Relaxed structures from a DFT study of an O vacancy near the interface of amorphous SiO2 on amorphous InGaZnO4

They can include metastable forms and reference structures, such as a clean host or a free molecule. Learned potentials proposed many of the starting structures, and made any amorphous part.

A reaction's end (Ga20H2In20O149Si35Zn20), relaxed in r2SCAN:
246
Lattice="11 0 0 0 11 0 0 0 26.3236" pbc="T T T"
O 4.795 10.312 0.009
Si 9.349 10.096 0.105
O 7.655 9.98 0.168
O 6.736 1.902 0.393
O 9.789 0.56 0.485
O 1.539 7.484 0.538
Zn 8.843 2.153 0.628
O 4.657 3.755 0.59
Zn 0.453 5.77 0.592
Ga 6.306 0.164 0.732
O 2.164 2.515 0.728
O 2.171 10.469 0.816
In 5.412 5.809 0.944
O 9.548 6.02 0.986
O 6.656 7.475 1.14
O 10.029 9.022 1.148
In 8.652 7.576 1.891
Ga 0.887 8.689 1.946
Zn 2.993 3.872 1.978
In 1.895 1.002 2.204
O 9.037 3.2 2.224
O 1.039 4.707 2.206
O 6.038 10.756 2.481
O 4.276 5.392 2.677
Zn 4.58 9.365 2.693
Ga 10.674 3.581 2.906
O 2.67 8.437 2.853
O 10.923 7.459 3.137
O 0.735 10.254 3.118
O 5.995 2.794 3.167
O 0.474 2.008 3.396
O 3.146 2.518 3.44
O 3.495 10.899 3.36
Zn 7.859 2.485 3.541
O 8.18 8.556 3.641
Zn 3.616 6.964 3.748
Ga 5.527 4.463 3.766
O 7.002 5.559 3.851
Zn 0.771 5.868 3.888
Zn 7.393 10.27 3.862
In 5.028 1.168 4.011
O 8.553 0.787 4.248
O 5.104 8.185 4.224
Ga 2.214 9.824 4.187
O 10.327 4.523 4.526
In 10.632 0.538 4.666
Zn 6.792 7.374 4.72
O 2.368 6.109 4.947
In 9.903 8.073 4.883
Ga 2.537 2.171 5.156
O 6.14 10.844 5.284
O 1.763 0.511 5.418
O 4.751 4.544 5.437
In 8.347 4.961 5.425
O 7.301 3.109 5.578
O 2.649 8.936 5.717
O 10.709 9.726 5.735
O 8.403 6.991 5.811
O 4.247 1.859 5.921
Zn 5.032 9.251 5.968
O 10.107 1.817 6.295
O 1.855 3.507 6.279
Zn 10.848 3.623 6.324
Ga 3.144 4.929 6.277
O 0.117 6.879 6.262
In 7.918 1.169 6.376
Ga 1.848 7.459 6.505
Ga 5.633 3.456 6.72
O 6.135 7.89 6.971
O 9.426 4.729 7.295
O 8.272 10.318 7.275
In 2.039 10.416 7.262
O 2.962 6.315 7.449
Ga 4.537 0.922 7.636
O 6.149 1.783 7.629
O 6.603 4.861 7.619
Zn 10.121 9.68 7.612
O 4.243 10.107 7.571
Ga 10.156 6.439 7.822
Ga 7.566 8.692 7.782
O 4.009 3.861 7.889
O 1.52 8.519 8.183
O 2.803 1.21 8.285
Zn 10.381 1.584 8.289
Zn 5.641 6.552 8.344
O 9.246 7.992 8.339
O 8.486 2.123 8.443
Ga 2.393 2.999 8.438
O 0.353 10.93 8.407
Ga 7.992 3.978 8.546
O 0.568 3.135 8.749
O 0.367 5.873 9.1
In 2.263 6.846 9.411
Ga 6.866 1.43 9.493
O 4.316 7.581 9.477
O 6.894 9.105 9.49
O 5.127 0.633 9.721
In 4.81 9.537 9.711
Zn 4.853 4.071 9.815
O 6.65 3.287 9.883
O 8.917 4.868 9.921
Zn 0.97 9.583 9.941
Ga 10.726 4.236 10.039
O 3.145 3.03 10.243
O 6.28 6.132 10.364
O 3.527 5.509 10.591
O 2.868 10.062 10.694
O 10.316 10.274 10.711
In 3.188 1.077 10.809
In 8.449 9.427 10.787
O 7.818 0.743 10.972
O 9.897 2.623 11.028
Ga 7.926 5.905 11.137
O 1.413 7.966 11.073
Ga 4.782 6.727 11.297
Ga 10.518 0.945 11.505
Zn 2.469 4.231 11.596
O 0.579 4.802 11.572
O 9.001 7.318 11.586
In 7.899 2.907 11.695
O 1.275 1.433 11.816
O 4.797 8.506 11.997
O 5.812 2.583 12.287
In 0.154 6.847 12.274
O 7.596 4.804 12.572
In 2.722 8.936 12.663
O 7.586 9.44 12.687
O 3.68 1.12 12.895
Zn 7.91 0.346 13.125
O 4.54 5.757 13.083
O 9.986 0.188 13.2
Si 5.165 1.588 13.427
Zn 0.274 3.826 13.358
O 2.191 6.984 13.418
O 5.991 0.18 13.549
O 2.351 4.306 13.534
Zn 8.52 7.928 13.523
O 10.419 8.475 13.49
Ga 5.786 9.268 13.464
O 8.315 2.212 13.721
O 10.367 5.586 13.737
O 1.366 10.241 13.75
In 1.819 1.405 13.849
In 5.96 4.257 13.852
Si 3.096 5.728 13.925
Si 10.769 9.962 13.98
O 6.62 7.863 14.412
O 4.082 9.32 14.44
O 5.129 2.545 14.706
Si 9.553 2.679 14.683
Si 9.741 5.541 15.214
O 8.621 6.727 15.329
O 9.098 4.07 15.443
O 6.339 5.362 15.487
O 3.404 5.792 15.513
O 10.235 10.051 15.516
Si 6.971 6.798 15.592
O 2.188 1.893 15.745
O 9.792 1.584 15.861
Si 4.085 9.723 16.03
O 10.935 5.819 16.239
O 5.369 10.677 16.242
Si 9.478 0.117 16.471
O 2.745 10.48 16.515
O 7.878 10.907 16.467
H 0.767 3.228 16.555
H 0.1 3.28 16.868
Si 2.503 1.008 17.045
O 4.341 3.821 17.014
Si 3.569 5.221 17.023
O 4.281 8.467 17.007
O 6.69 7.409 17.059
Si 6.492 0.291 17.214
O 6.301 1.893 17.357
O 2.072 5.063 17.65
Si 0.555 5.63 17.699
O 3.796 1.479 17.91
Si 4.942 2.62 17.885
Si 5.288 7.546 17.867
O 4.462 6.169 17.997
O 9.988 10.91 17.983
O 1.302 1.069 18.118
O 0.593 7.125 18.318
O 10.559 4.727 18.611
O 6.423 10.642 18.705
Si 10.948 0.807 18.927
O 10.112 2.17 19.205
O 5.732 8.17 19.302
O 5.316 3.178 19.37
O 2.624 8.185 19.647
Si 10.326 3.652 19.791
Si 1.181 7.458 19.767
Si 5.864 9.694 19.882
O 0.287 0.076 20.323
O 3.093 4.023 20.427
O 4.348 10.052 20.355
O 0.177 8.452 20.548
Si 4.68 3.909 20.647
O 1.372 6.088 20.592
O 0.627 3.577 20.733
O 9.071 4.111 20.727
O 5.202 5.435 20.859
Si 3.34 8.921 20.907
Si 1.773 4.621 21.111
O 6.74 9.828 21.229
Si 0.602 9.831 21.295
O 2.17 9.7 21.714
O 4.066 7.756 21.795
O 4.971 3.063 21.995
Si 5.011 6.471 22.087
Si 8.811 3.984 22.317
O 6.504 6.977 22.409
O 7.525 3.062 22.592
O 1.943 4.75 22.704
O 10.777 9.979 22.654
O 6.029 0.855 22.847
O 8.916 8.095 22.85
Si 6.725 10.392 22.771
Si 6.078 2.452 22.995
O 10.147 3.428 23.029
O 8.561 5.445 23.048
O 8.291 10.653 23.131
Si 7.872 6.929 23.227
O 4.385 5.619 23.35
Si 9.431 9.55 23.399
O 6.066 9.37 23.814
Si 2.938 5.093 23.914
O 5.726 2.881 24.521
Si 10.581 3.44 24.596
O 2.365 6.369 24.744
O 0.759 2.359 24.817
O 2.982 3.726 24.802
O 7.593 6.969 24.834
O 9.749 9.493 24.975
O 3.02 0.947 25.111
O 2.836 9.098 25.087
O 10.919 4.936 25.172
Si 2.266 2.385 25.432
O 9.155 3.171 25.362
In 8.705 5.279 25.618
In 6.18 8.477 25.637
Si 2.748 7.594 25.737
Si 3.186 10.499 25.884
Si 5.946 3.216 26.088
O 4.299 7.301 26.226
O 6.87 4.565 26.278

A reaction's end (Ga20H2In20O149Si35Zn20), relaxed in r2SCAN:
246
Lattice="11 0 0 0 11 0 0 0 26.3236" pbc="T T T"
O 6.87 4.551 0.015
Si 9.29 10.085 0.123
O 4.72 10.293 0.103
O 7.599 9.979 0.194
O 9.74 0.562 0.429
O 6.701 1.899 0.376
O 1.532 7.476 0.525
Zn 8.819 2.16 0.629
O 4.626 3.764 0.567
Zn 0.447 5.782 0.614
Ga 6.26 0.172 0.738
O 2.146 2.515 0.749
O 2.058 10.442 0.812
In 5.4 5.806 0.945
O 9.545 6.027 1.024
O 6.669 7.457 1.149
O 9.986 9.053 1.193
Ga 0.892 8.737 1.917
Zn 2.989 3.892 1.993
In 8.649 7.572 1.952
In 1.86 1.013 2.215
O 9.044 3.223 2.213
O 1.047 4.736 2.228
O 6.05 10.819 2.501
O 4.293 5.412 2.685
Zn 4.584 9.413 2.659
O 2.652 8.472 2.83
Ga 10.676 3.615 2.912
O 10.91 7.493 3.113
O 0.713 10.281 3.144
O 6.009 2.867 3.174
O 3.482 10.944 3.311
O 0.461 2.038 3.406
Zn 7.864 2.501 3.532
O 3.152 2.557 3.455
Zn 3.627 7.012 3.723
O 8.154 8.57 3.705
Ga 5.556 4.531 3.793
O 7.024 5.648 3.915
Zn 0.766 5.927 3.922
Zn 7.379 10.307 3.905
In 5.013 1.227 3.989
O 5.114 8.229 4.16
Ga 2.22 9.857 4.17
O 8.562 0.825 4.263
O 10.333 4.552 4.537
In 10.645 0.59 4.718
Zn 6.79 7.426 4.829
In 9.938 8.191 4.85
O 2.401 6.149 4.931
Ga 2.563 2.228 5.178
O 6.089 10.898 5.268
O 1.793 0.57 5.414
In 8.376 4.995 5.43
O 4.779 4.627 5.462
O 7.311 3.169 5.579
O 2.726 8.986 5.685
O 10.784 9.776 5.775
O 4.281 1.943 5.931
O 8.549 7.02 5.921
Zn 4.946 9.316 5.899
O 0.169 6.951 6.148
O 10.098 1.888 6.329
O 1.873 3.567 6.295
Ga 3.153 5 6.277
In 7.934 1.245 6.386
Zn 10.864 3.679 6.353
Ga 1.883 7.531 6.508
Ga 5.642 3.506 6.72
O 6.135 7.914 6.825
O 8.307 10.316 7.048
O 9.424 4.777 7.327
In 2.043 10.473 7.258
O 2.98 6.369 7.462
O 4.259 10.185 7.55
O 6.194 1.859 7.63
O 6.615 4.915 7.645
Ga 10.038 6.599 7.603
Ga 4.564 0.997 7.657
Ga 7.519 8.788 7.658
Zn 10.102 9.743 7.67
O 4.023 3.901 7.909
O 1.549 8.597 8.112
O 2.801 1.286 8.262
Zn 10.414 1.649 8.338
Zn 5.631 6.582 8.262
Ga 2.385 3.068 8.435
O 9.141 8.06 8.387
O 0.344 10.995 8.352
O 8.509 2.17 8.535
Ga 7.988 4.019 8.596
O 0.549 3.28 8.718
O 0.35 6.149 8.893
O 6.867 9.29 9.335
In 2.285 7.06 9.419
O 4.402 7.615 9.411
Ga 6.855 1.513 9.539
O 5.118 0.75 9.685
In 4.832 9.613 9.654
Zn 4.804 4.07 9.807
Ga 10.829 4.632 9.781
O 6.627 3.383 9.947
O 8.973 4.797 9.995
Zn 0.902 9.881 10.099
O 3.066 3.081 10.273
O 6.455 6.358 10.407
O 9.963 10.173 10.475
O 3.598 5.588 10.584
O 3.004 10.006 10.605
In 3.016 1.066 10.703
In 8.4 8.941 10.652
O 1.01 0.743 10.963
O 7.796 0.916 11.056
O 1.341 8.069 11.087
Ga 7.968 5.796 11.232
Ga 4.867 6.804 11.249
Ga 10.269 0.763 11.434
O 0.648 4.955 11.403
O 9.91 2.597 11.54
Zn 2.506 4.367 11.601
O 9.089 7.174 11.675
In 7.858 2.875 11.844
O 4.76 8.519 11.996
O 5.752 2.633 12.383
In 0.23 6.872 12.413
O 7.485 9.315 12.537
In 2.708 9.07 12.619
O 7.569 4.755 12.674
O 3.572 1.077 12.761
Zn 10.963 3.624 12.794
Zn 7.861 0.211 13.007
H 1.186 2.429 12.981
O 4.678 5.913 13.109
O 9.875 0.054 13.162
Si 5.058 1.482 13.321
O 2.244 7.037 13.412
O 5.926 0.127 13.476
O 2.636 4.408 13.545
Ga 5.755 9.18 13.453
Zn 8.513 7.969 13.556
O 10.388 8.418 13.634
O 10.372 5.332 13.679
O 1.347 10.183 13.694
In 5.845 4.225 13.862
Si 3.244 5.884 13.942
O 8.013 2.072 13.978
Si 10.797 9.96 13.998
In 2.503 2.342 14.226
H 10.471 2.596 14.251
O 6.678 7.84 14.443
O 4.095 9.274 14.467
O 4.68 2.438 14.608
Si 9.182 2.523 14.992
Si 9.745 5.398 15.171
O 8.66 6.619 15.312
O 8.965 4.03 15.536
O 6.338 5.293 15.478
O 3.496 5.881 15.542
O 10.271 10.138 15.541
Si 7.009 6.721 15.586
Si 4.081 9.743 16.032
O 1.891 2.046 16.095
O 9.528 1.577 16.241
O 10.985 5.62 16.164
O 5.375 10.689 16.22
O 2.767 10.572 16.475
Si 9.444 0.001 16.616
O 7.858 10.689 16.622
O 4.397 3.822 16.973
Si 3.618 5.229 17.028
O 6.696 7.337 17.046
O 4.297 8.511 17.052
Si 6.471 0.246 17.247
Si 2.45 1.015 17.185
O 6.31 1.869 17.298
O 2.114 5.008 17.604
Si 0.567 5.485 17.65
Si 4.97 2.61 17.872
Si 5.31 7.546 17.864
O 3.804 1.498 17.952
O 4.474 6.173 18.028
O 10.028 10.713 18.088
O 0.494 6.968 18.306
O 1.358 0.869 18.359
O 10.64 4.469 18.504
O 6.303 10.692 18.764
Si 10.933 0.645 19.051
O 10.083 2.006 19.273
O 5.361 3.174 19.345
O 5.778 8.161 19.294
O 2.536 8.071 19.617
Si 1.094 7.337 19.748
Si 10.365 3.505 19.772
Si 5.8 9.677 19.906
O 4.258 9.95 20.333
O 3.126 4.009 20.422
O 0.186 10.956 20.479
Si 4.713 3.867 20.638
O 1.293 5.967 20.568
O 0.108 8.33 20.556
O 0.675 3.434 20.709
O 9.135 4.059 20.692
O 5.267 5.374 20.863
Si 3.273 8.797 20.873
Si 1.77 4.529 21.102
O 6.656 9.829 21.261
Si 0.552 9.672 21.366
O 4.019 7.641 21.743
O 2.126 9.54 21.733
O 4.989 2.995 21.969
Si 4.999 6.402 22.081
Si 8.827 3.948 22.278
O 6.454 6.974 22.44
O 7.551 3.006 22.538
O 1.927 4.691 22.695
O 10.798 9.799 22.765
Si 6.713 10.372 22.805
O 6.041 0.839 22.93
O 8.87 8.034 22.851
Si 6.103 2.44 22.996
O 10.158 3.426 23.028
O 8.522 5.404 22.979
O 8.299 10.598 23.108
Si 7.836 6.865 23.223
O 4.369 5.544 23.333
Si 9.393 9.464 23.436
Si 2.917 5.049 23.906
O 6.057 9.362 23.861
O 5.755 2.943 24.5
Si 10.558 3.438 24.603
O 2.364 6.344 24.725
O 0.725 2.348 24.847
O 2.957 3.691 24.803
O 7.569 6.896 24.833
O 9.646 9.399 25.02
O 2.983 0.924 25.146
O 2.819 9.082 25.092
O 10.897 4.93 25.194
O 9.122 3.173 25.35
Si 2.235 2.368 25.454
In 8.698 5.27 25.67
Si 2.739 7.57 25.723
In 6.19 8.445 25.658
Si 3.126 10.472 25.916
Si 5.929 3.227 26.085
O 4.295 7.283 26.209

A reaction's end (Ga20H2In20O149Si35Zn20), relaxed in r2SCAN:
246
Lattice="11 0 0 0 11 0 0 0 26.3236" pbc="T T T"
O 4.758 10.3 0.041
Si 9.311 10.075 0.133
O 7.622 9.989 0.197
O 9.785 0.549 0.418
O 6.732 1.898 0.374
O 1.559 7.478 0.501
Zn 8.849 2.139 0.601
O 4.647 3.749 0.552
Zn 0.478 5.782 0.584
Ga 6.269 0.174 0.728
O 2.156 2.508 0.719
O 2.103 10.436 0.796
In 5.42 5.8 0.94
O 9.581 6.013 1.011
O 6.688 7.449 1.147
O 9.996 9.039 1.199
Ga 0.908 8.722 1.905
Zn 2.997 3.896 1.967
In 8.661 7.542 1.954
In 1.88 1.008 2.187
O 9.057 3.244 2.16
O 1.074 4.745 2.195
O 6.029 10.814 2.487
O 4.287 5.419 2.666
Zn 4.591 9.399 2.69
O 2.675 8.469 2.831
Ga 10.693 3.632 2.858
O 6.002 2.882 3.147
O 10.936 7.483 3.089
O 0.713 10.267 3.133
O 3.485 10.945 3.324
O 0.469 2.048 3.354
Zn 7.855 2.512 3.449
O 3.14 2.556 3.424
Zn 3.652 7.008 3.731
O 8.154 8.568 3.697
Ga 5.556 4.548 3.775
Zn 7.383 10.307 3.848
O 7.016 5.676 3.888
Zn 0.796 5.925 3.904
In 5.012 1.244 3.978
O 8.547 0.846 4.199
O 5.117 8.244 4.23
Ga 2.223 9.857 4.155
O 10.362 4.545 4.502
In 10.622 0.624 4.65
In 9.958 8.206 4.803
O 2.413 6.154 4.935
Zn 6.82 7.441 4.869
Ga 2.504 2.237 5.132
In 8.402 4.975 5.349
O 6.148 10.934 5.271
O 1.725 0.582 5.407
O 4.763 4.618 5.439
O 7.286 3.191 5.573
O 2.645 9.027 5.708
O 10.59 9.863 5.785
O 4.208 1.918 5.884
O 8.596 6.981 5.886
Zn 5.002 9.345 5.929
O 0.192 7.01 6.106
In 7.885 1.239 6.308
O 10.072 1.87 6.314
O 1.84 3.568 6.304
Zn 10.827 3.665 6.32
Ga 3.146 4.999 6.272
Ga 1.895 7.541 6.513
Ga 5.648 3.548 6.706
O 6.198 7.987 6.903
O 9.418 4.799 7.324
In 1.952 10.503 7.258
O 3.023 6.401 7.452
Ga 9.976 6.664 7.493
O 4.224 10.178 7.544
O 8.145 10.55 7.502
Ga 4.481 0.999 7.564
O 6.113 1.86 7.568
Zn 10.008 9.846 7.633
O 6.566 4.952 7.662
O 3.985 3.907 7.878
Ga 7.498 8.853 7.878
O 1.565 8.628 8.182
O 2.743 1.28 8.258
Zn 10.321 1.659 8.328
Zn 5.605 6.63 8.255
O 9.193 8.15 8.317
Ga 2.336 3.072 8.382
O 8.464 2.262 8.484
O 0.278 10.995 8.514
Ga 7.971 4.082 8.558
O 0.511 3.24 8.785
O 0.324 6.195 8.794
Ga 6.808 1.504 9.343
In 2.268 6.982 9.406
O 4.364 7.639 9.458
O 6.84 9.151 9.594
O 5.057 0.731 9.657
Zn 4.793 4.175 9.737
Ga 10.779 4.707 9.664
In 4.76 9.628 9.658
O 6.553 3.337 9.896
Zn 0.888 9.649 9.984
O 8.94 4.731 10.052
O 3.045 3.091 10.24
O 6.363 6.188 10.447
O 3.54 5.593 10.591
In 3.196 1.137 10.715
O 2.787 10.148 10.679
O 7.672 0.814 10.84
In 8.401 9.812 10.787
O 1.376 8.004 11.12
O 10.413 10.398 11.069
Ga 7.968 5.868 11.248
Ga 4.831 6.809 11.245
O 0.58 4.997 11.325
In 7.794 2.832 11.615
Zn 2.423 4.348 11.552
O 9.111 7.196 11.747
O 9.746 2.414 11.935
O 4.752 8.546 12.015
Ga 10.723 0.861 12.136
In 0.162 6.878 12.419
O 1.186 1.992 12.503
O 5.883 2.51 12.463
Zn 10.932 3.707 12.643
O 7.595 4.675 12.623
In 2.684 9.005 12.661
O 7.584 9.495 12.72
O 3.727 0.911 12.766
O 4.563 5.803 13.111
Si 5.14 1.42 13.414
O 2.456 4.297 13.528
O 2.168 6.961 13.465
Zn 8.526 7.952 13.473
Ga 5.784 9.166 13.478
Zn 7.958 0.218 13.612
O 9.932 0.079 13.685
O 10.39 5.243 13.745
O 6.001 0.105 13.757
In 5.871 4.236 13.783
O 1.346 10.141 13.796
Si 3.132 5.757 13.948
O 10.395 8.357 13.855
In 2.534 2.191 14.096
O 6.705 7.709 14.334
Si 10.855 9.844 14.31
O 8.02 2.052 14.373
H 10.691 2.462 14.516
O 4.121 9.202 14.498
O 4.645 2.444 14.597
H 0.095 2.326 15.167
Si 9.825 5.407 15.241
O 8.683 6.552 15.384
Si 9.009 2.481 15.493
O 6.396 5.203 15.466
O 3.444 5.752 15.541
Si 7.027 6.654 15.546
O 9.164 4.01 15.801
O 10.445 10.009 15.905
O 1.811 1.94 15.967
Si 4.065 9.654 16.061
O 0.083 5.685 16.191
O 5.384 10.547 16.325
O 2.752 10.515 16.441
O 9.608 1.489 16.566
O 7.895 10.642 16.645
Si 9.486 10.862 16.871
O 4.393 3.756 16.977
Si 3.619 5.162 17.041
O 6.648 7.346 16.959
Si 2.385 0.955 17.115
O 4.204 8.419 17.086
Si 6.484 0.165 17.294
O 6.283 1.788 17.295
O 2.134 4.975 17.679
Si 0.604 5.5 17.696
Si 5.298 7.497 17.845
O 3.725 1.457 17.894
Si 4.931 2.535 17.87
O 4.518 6.095 18.015
O 1.246 0.81 18.243
O 0.518 6.98 18.347
O 9.92 10.634 18.398
O 10.646 4.466 18.501
O 6.379 10.661 18.821
Si 10.95 0.635 19.171
O 5.322 3.071 19.348
O 5.813 8.121 19.256
O 10.116 2.008 19.358
O 2.578 8.068 19.635
Si 10.392 3.529 19.801
Si 1.122 7.37 19.782
Si 5.86 9.61 19.931
O 3.161 4.072 20.423
O 4.325 9.902 20.363
O 0.393 0.032 20.585
Si 4.734 3.822 20.644
O 1.291 6.004 20.614
O 0.159 8.406 20.561
O 0.72 3.467 20.704
O 9.155 4.09 20.696
O 5.375 5.296 20.871
Si 3.34 8.747 20.903
Si 1.803 4.566 21.119
O 6.734 9.746 21.267
Si 0.655 9.689 21.436
O 4.087 7.56 21.716
O 2.217 9.475 21.806
O 4.975 2.932 21.967
Si 5.079 6.337 22.079
Si 8.838 3.947 22.283
O 6.516 6.946 22.429
O 7.543 3.021 22.507
O 1.959 4.694 22.705
O 8.932 8.022 22.844
O 10.869 9.795 22.814
Si 6.78 10.34 22.797
O 6.1 0.805 22.881
Si 6.118 2.405 22.984
O 10.171 3.394 23.002
O 8.566 5.395 23.002
O 8.366 10.587 23.086
Si 7.89 6.864 23.236
O 4.425 5.495 23.324
Si 9.446 9.449 23.449
Si 2.964 5.037 23.91
O 6.127 9.335 23.851
O 5.771 2.887 24.49
Si 10.583 3.425 24.579
O 2.414 6.341 24.708
O 0.753 2.336 24.805
O 2.991 3.675 24.791
O 7.616 6.906 24.838
O 9.663 9.379 25.032
O 3.001 0.914 25.111
O 2.845 9.078 25.064
O 10.925 4.916 25.163
O 9.147 3.157 25.323
Si 2.255 2.354 25.43
In 8.725 5.252 25.67
Si 2.773 7.572 25.709
In 6.217 8.446 25.669
Si 3.158 10.468 25.889
Si 5.947 3.214 26.071
O 4.326 7.286 26.195
O 6.878 4.55 26.286

A reaction's end (Ga20H2In20O149Si35Zn20), relaxed in r2SCAN:
246
Lattice="11 0 0 0 11 0 0 0 26.3236" pbc="T T T"
Si 9.313 10.077 0.113
O 4.756 10.288 0.061
O 7.622 9.965 0.197
O 9.761 0.552 0.431
O 6.718 1.888 0.377
O 1.562 7.47 0.519
Zn 8.836 2.149 0.615
O 4.646 3.747 0.554
Zn 0.456 5.783 0.593
Ga 6.278 0.159 0.735
O 2.169 2.503 0.736
O 2.105 10.426 0.815
In 5.416 5.789 0.922
O 9.551 6.027 0.995
O 6.659 7.456 1.151
O 10.013 9.04 1.177
In 8.644 7.574 1.911
Ga 0.933 8.728 1.905
Zn 3.006 3.883 1.981
In 1.897 1.005 2.206
O 9.051 3.232 2.192
O 1.066 4.733 2.202
O 6.055 10.799 2.5
O 4.312 5.408 2.673
Zn 4.619 9.393 2.717
O 2.715 8.466 2.841
Ga 10.692 3.617 2.879
O 10.969 7.481 3.091
O 0.744 10.262 3.137
O 6.011 2.853 3.167
O 3.508 10.942 3.339
O 0.462 2.027 3.35
Zn 7.869 2.503 3.496
O 3.146 2.553 3.454
Zn 3.675 6.999 3.743
O 8.177 8.574 3.67
Ga 5.573 4.526 3.782
O 7.036 5.641 3.899
Zn 0.812 5.911 3.904
Zn 7.409 10.308 3.879
In 5.033 1.222 4.013
O 8.568 0.84 4.249
Ga 2.243 9.851 4.171
O 5.145 8.227 4.258
O 10.368 4.538 4.515
In 10.65 0.615 4.676
In 9.964 8.17 4.8
O 2.43 6.141 4.935
Zn 6.842 7.425 4.86
Ga 2.558 2.226 5.181
O 6.159 10.908 5.284
O 1.764 0.573 5.417
O 4.794 4.613 5.45
In 8.409 4.973 5.396
O 7.311 3.174 5.574
O 2.681 9.01 5.714
O 10.663 9.818 5.744
O 8.576 6.989 5.85
O 4.262 1.915 5.923
Zn 5.034 9.329 5.976
O 0.194 6.978 6.122
O 10.118 1.879 6.323
O 1.876 3.574 6.306
Zn 10.87 3.676 6.348
Ga 3.182 5.001 6.288
In 7.933 1.263 6.373
Ga 1.896 7.533 6.51
Ga 5.67 3.542 6.735
O 6.231 7.973 6.939
O 9.455 4.796 7.309
In 2.029 10.494 7.274
O 8.251 10.482 7.368
O 3.007 6.396 7.453
O 6.16 1.868 7.621
Ga 10.058 6.616 7.569
Zn 10.097 9.798 7.606
O 4.253 10.19 7.568
Ga 4.523 1.011 7.661
O 6.633 4.931 7.664
O 4.027 3.923 7.879
Ga 7.556 8.854 7.857
O 2.755 1.295 8.239
O 1.548 8.613 8.156
Zn 10.37 1.658 8.345
O 9.241 8.121 8.296
Ga 2.388 3.081 8.419
Zn 5.746 6.649 8.372
O 8.503 2.236 8.492
O 0.328 10.998 8.457
Ga 8.002 4.056 8.622
O 0.553 3.249 8.778
O 0.391 6.136 8.843
In 2.321 6.997 9.411
O 4.387 7.696 9.443
Ga 6.814 1.544 9.457
O 6.88 9.221 9.547
O 5.044 0.773 9.682
In 4.784 9.675 9.742
Zn 4.844 4.144 9.788
Ga 10.833 4.659 9.765
O 6.627 3.367 9.956
O 8.992 4.843 10
Zn 0.889 9.629 9.961
O 3.121 3.105 10.22
O 6.401 6.277 10.363
O 3.62 5.623 10.56
O 2.783 10.127 10.605
In 3.043 1.145 10.818
O 7.698 0.793 10.897
In 8.373 9.725 10.871
O 10.331 10.374 10.881
O 1.368 8.001 11.087
Ga 7.964 5.851 11.243
Ga 4.881 6.88 11.246
O 0.64 4.962 11.401
Zn 2.484 4.383 11.536
O 9.851 2.543 11.699
O 9.039 7.26 11.703
Ga 10.664 0.883 11.913
In 7.806 2.733 11.881
O 4.779 8.692 11.934
O 1.335 1.615 12.019
O 5.762 2.48 12.408
In 0.142 6.89 12.399
O 7.466 4.684 12.577
In 2.691 9.036 12.644
O 3.68 0.864 12.827
Zn 10.925 3.695 12.834
O 7.576 9.458 12.759
O 4.773 6.198 13.085
O 3.19 4.318 13.337
Si 5.091 1.4 13.446
O 2.207 6.93 13.367
O 9.927 0.067 13.468
Zn 8.504 7.904 13.543
Ga 5.744 9.183 13.508
O 5.972 0.082 13.736
Zn 7.936 0.168 13.678
O 10.218 5.391 13.651
In 5.692 4.209 13.752
O 10.389 8.377 13.761
O 1.351 10.123 13.76
Si 3.337 5.888 13.861
In 2.401 2.229 14.009
H 1.083 3.517 13.968
O 7.967 2.071 14.12
Si 10.834 9.877 14.198
H 10.406 2.482 14.289
O 6.659 7.82 14.433
O 4.055 9.168 14.479
O 4.642 2.398 14.637
Si 9.189 2.507 15.096
Si 9.704 5.41 15.181
O 6.289 5.238 15.375
O 8.601 6.6 15.355
O 3.482 5.809 15.479
O 8.999 4.022 15.615
Si 6.948 6.664 15.552
O 10.353 10.053 15.756
O 1.859 1.832 15.905
O 10.974 5.662 16.131
Si 4.014 9.61 16.057
O 9.514 1.535 16.34
O 5.316 10.533 16.286
O 2.697 10.41 16.515
O 7.831 10.655 16.517
Si 9.422 10.959 16.714
O 4.352 3.742 16.934
Si 3.588 5.152 16.97
O 6.628 7.248 17.024
Si 2.369 0.907 17.093
O 4.212 8.363 17.054
Si 6.442 0.152 17.231
O 6.232 1.763 17.285
O 2.079 4.949 17.542
Si 0.553 5.482 17.612
Si 4.884 2.518 17.832
O 3.697 1.426 17.893
Si 5.258 7.439 17.864
O 4.439 6.057 18.017
O 1.223 0.828 18.232
O 9.855 10.705 18.242
O 0.525 6.96 18.28
O 10.612 4.487 18.483
O 6.383 10.588 18.75
Si 10.879 0.651 19.078
O 10.061 2.028 19.309
O 5.277 3.082 19.311
O 5.748 8.077 19.28
O 2.564 8.057 19.594
Si 1.111 7.346 19.72
Si 10.35 3.538 19.766
Si 5.831 9.594 19.889
O 4.299 9.916 20.321
O 3.116 4.029 20.43
O 0.25 0.001 20.501
O 0.13 8.37 20.497
Si 4.699 3.824 20.61
O 1.287 5.995 20.579
O 0.665 3.466 20.693
O 9.13 4.101 20.7
O 5.302 5.317 20.837
Si 3.303 8.768 20.855
Si 1.76 4.553 21.101
O 6.69 9.747 21.243
Si 0.589 9.68 21.348
O 4.043 7.598 21.715
O 2.16 9.515 21.72
O 4.984 2.956 21.946
Si 5.021 6.355 22.047
Si 8.828 3.943 22.282
O 6.473 6.929 22.418
O 7.547 3.001 22.524
O 1.909 4.692 22.697
O 10.828 9.768 22.749
O 8.889 8.009 22.848
Si 6.742 10.336 22.77
O 6.067 0.804 22.873
Si 6.105 2.405 22.967
O 10.162 3.403 23.017
O 8.533 5.381 23.034
O 8.327 10.576 23.071
Si 7.842 6.854 23.228
O 4.376 5.509 23.302
Si 9.419 9.445 23.417
O 6.09 9.337 23.839
Si 2.925 5.036 23.89
O 5.757 2.883 24.484
Si 10.574 3.422 24.589
O 2.383 6.333 24.715
O 0.74 2.333 24.836
O 2.97 3.679 24.789
O 7.568 6.905 24.836
O 9.664 9.403 25.004
O 2.996 0.911 25.133
O 2.838 9.072 25.079
O 10.913 4.915 25.18
O 9.139 3.158 25.34
Si 2.251 2.356 25.44
In 8.711 5.257 25.637
In 6.191 8.447 25.65
Si 2.762 7.56 25.708
Si 3.155 10.462 25.901
Si 5.941 3.204 26.062
O 4.316 7.269 26.189
O 6.877 4.537 26.291
